Relaxed surfaces of Mo2Nb2O11 (Cm)

Miller indices refer to the conventional cell with roughly a = 3.8 Å, b = 27.6 Å, c = 4.0 Å, beta = 90.3°. A slab's termination, or an adsorbate's site, needn't be the most stable one. Unless it was free, the lattice is the bulk crystal's, which may come from another functional.

A (110) slab (6 Mo, 6 Nb and 33 O atoms), relaxed in r2SCAN with the first 15 atoms held:
45
Lattice="3.9529 0 0 -0.0099 13.9549 0 0 0 25.8399" pbc="T T F"
O 3.886 11.861 11.225
O 3.896 1.573 11.739
O 0.018 5.735 12.465
O 2.006 7.867 12.775
Nb 3.797 7.889 12.767
Mo 3.675 11.633 12.93
O 0.039 9.766 12.977
O 1.962 11.617 13.091
Mo 3.685 1.324 13.441
O 0.036 13.415 13.477
O 1.972 1.295 13.6
O 0.049 3.106 13.999
O 2.016 4.988 14.327
Nb 3.806 4.969 14.313
O 0.028 7.123 14.615
O 3.856 12.26 7.135
O 3.825 2.026 7.613
O 2.066 8.317 8.575
O 0.099 6.354 8.722
Mo 3.732 12.094 8.789
Nb 3.828 8.308 8.994
O 0.102 10.194 9.002
O 1.999 12.059 9.063
Mo 3.714 1.772 9.255
O 0.067 13.882 9.412
O 1.983 1.778 9.548
O 0.069 3.601 9.93
Nb 3.9 5.389 10.327
O 2.066 5.524 10.553
O 3.938 7.862 10.829
O 3.905 11.498 15.266
O 3.911 1.138 15.817
O 3.942 4.478 16.314
O 2.064 8.007 16.36
Nb 3.886 7.826 16.489
Mo 3.735 11.389 16.95
O 2.009 11.413 17.176
O 0.093 9.618 17.336
Mo 3.753 0.947 17.495
O 2.026 0.877 17.731
O 0.077 6.593 17.848
O 0.097 13.048 17.861
Nb 3.908 4.566 18.063
O 0.107 2.567 18.349
O 2.089 4.624 18.529

A (010) slab (2 Mo, 2 Nb and 11 O atoms), relaxed in r2SCAN:
15
Lattice="3.8726 0 0 0.0203 3.9528 0 0 0 26.9267" pbc="T T F"
O 2.062 0.118 7.509
O 0.14 2.09 7.578
Nb 0.037 3.88 7.904
O 0.045 3.928 9.782
O 3.768 1.885 11.625
Mo 3.613 3.598 11.622
O 1.894 3.815 11.625
O 0.029 3.911 13.463
O 3.768 1.885 15.302
Mo 3.613 3.598 15.304
O 1.894 3.815 15.302
O 0.045 3.928 17.145
Nb 0.037 3.88 19.023
O 0.14 2.09 19.348
O 2.062 0.118 19.418

A (110) slab (12 Mo, 12 Nb and 66 O atoms), relaxed in r2SCAN with the first 32 atoms held:
90
Lattice="7.9057 0 0 -0.0099 13.9549 0 0 0 26.2854" pbc="T T F"
O 3.886 11.861 11.225
O 7.839 11.861 11.225
O 3.896 1.573 11.739
O 7.849 1.573 11.739
O 0.018 5.735 12.465
O 3.971 5.735 12.465
O 2.006 7.867 12.775
Nb 3.797 7.889 12.767
O 5.959 7.867 12.775
Nb 7.749 7.889 12.767
Mo 3.675 11.633 12.93
Mo 7.628 11.633 12.93
O 0.039 9.766 12.977
O 3.992 9.766 12.977
O 1.962 11.617 13.091
O 5.915 11.617 13.091
Mo 3.685 1.324 13.441
Mo 7.638 1.324 13.441
O 0.036 13.415 13.477
O 3.988 13.415 13.477
O 1.972 1.295 13.6
O 5.925 1.295 13.6
O 0.049 3.106 13.999
O 4.002 3.106 13.999
O 2.016 4.988 14.327
Nb 3.806 4.969 14.313
O 5.969 4.988 14.327
Nb 7.759 4.969 14.313
O 0.028 7.123 14.615
O 3.981 7.123 14.615
O 3.906 11.324 15.06
O 7.859 11.324 15.06
O 7.827 12.277 7.325
O 3.809 2.229 7.721
O 7.802 2.044 7.829
O 2.083 8.367 8.549
O 5.996 8.371 8.564
O 0.082 6.354 8.72
O 4.012 6.374 8.693
O 4.006 10.392 8.65
Nb 3.868 8.22 8.93
Nb 7.795 8.266 8.986
Mo 7.632 12.057 8.975
O 4.017 13.782 9.032
O 0.098 10.198 9.08
O 5.89 12.029 9.208
O 2.016 12.065 9.25
Mo 3.74 1.842 9.339
Mo 3.73 12.022 9.364
Mo 7.615 1.754 9.463
O 0.025 13.877 9.548
O 2.036 1.706 9.646
O 5.856 1.724 9.662
O 3.974 3.632 10.031
O 0.035 3.609 10.066
Nb 3.85 5.427 10.433
Nb 7.792 5.419 10.406
O 2.049 5.584 10.517
O 5.972 5.575 10.506
O 7.881 7.82 10.781
O 3.94 7.931 10.751
O 7.871 1.08 15.604
O 3.922 1.172 15.581
O 3.948 4.931 16.302
O 7.898 4.96 16.308
O 2.007 7.218 16.572
O 6.019 7.29 16.582
Nb 3.829 7.4 16.62
Nb 7.817 7.447 16.694
O 3.925 9.184 16.661
Mo 7.735 11.2 16.764
O 6.034 11.219 16.947
Mo 3.681 11.164 16.979
O 0.048 9.317 17.058
O 1.916 11.187 17.052
Mo 3.716 0.912 17.268
Mo 7.709 0.864 17.295
O 5.997 0.804 17.523
O 1.99 0.864 17.508
O 4.003 13.091 17.45
O 0.085 12.934 17.565
O 0.086 2.513 18.078
O 4.086 2.525 18.138
Nb 3.869 4.565 18.115
Nb 7.84 4.567 18.103
O 4.047 6.429 18.363
O 0.081 6.478 18.357
O 2.07 4.442 18.527
O 6.066 4.457 18.535
O 4.094 10.76 18.583

A (11-1) slab (8 Mo, 8 Nb and 44 O atoms), relaxed in r2SCAN with the first 24 atoms held:
60
Lattice="5.5479 0 0 -1.3587 13.8886 0 0 0 26.5505" pbc="T T F"
Nb 1.297 8.054 11.309
O 1.4 9.949 11.323
Mo 0.96 11.783 11.509
O 1.39 13.615 11.684
Mo 2.319 1.557 11.875
O 2.759 3.391 12.055
Nb 2.656 5.252 12.416
O 2.78 7.429 12.51
O 0.022 7.908 12.558
O -0.154 11.659 12.815
O 2.628 11.635 12.881
O 1.205 1.42 13.179
O 3.986 1.43 13.249
O 1.381 5.148 13.669
O 4.139 5.627 13.717
Nb 4.014 7.78 14.055
O 4.118 9.675 14.069
Mo 3.677 11.509 14.255
O 4.107 13.341 14.429
Mo 5.036 1.283 14.62
O -0.071 3.117 14.8
Nb -0.175 4.978 15.161
O -0.05 7.155 15.256
O 2.74 7.634 15.304
O 3.106 12.163 7.229
O 4.534 1.977 7.593
O 4.68 6.523 8.048
O 4.381 10.105 8.315
Nb 4.113 8.278 8.706
Mo 3.852 12.02 8.734
O -1.18 13.847 8.903
Mo 5.217 1.788 9.122
O 0.166 3.75 9.154
O 2.502 8.112 9.447
Nb -0.149 5.519 9.614
O 2.597 11.869 9.885
O -0.223 7.914 10.014
O -0.08 11.82 10.082
O 3.928 1.721 10.242
O 1.273 1.753 10.461
O 4.024 5.405 10.696
O 1.333 5.935 10.831
O -0.191 11.362 15.546
O 2.574 11.413 15.543
O 1.194 1.112 15.847
O 3.951 1.165 15.924
O 3.888 4.758 16.282
O 1.069 5.25 16.468
Nb 1.138 7.44 17.009
Mo 0.711 11.221 17.046
O 1.41 9.526 17.086
Mo 1.947 0.917 17.414
O 1.351 13.034 17.427
O 2.468 2.626 17.874
Nb 2.925 4.654 17.913
O -0.258 7.493 17.97
O 2.326 6.483 18.175
O -0.483 11.138 18.213
O 0.651 0.67 18.442
O 4.146 4.564 19.086
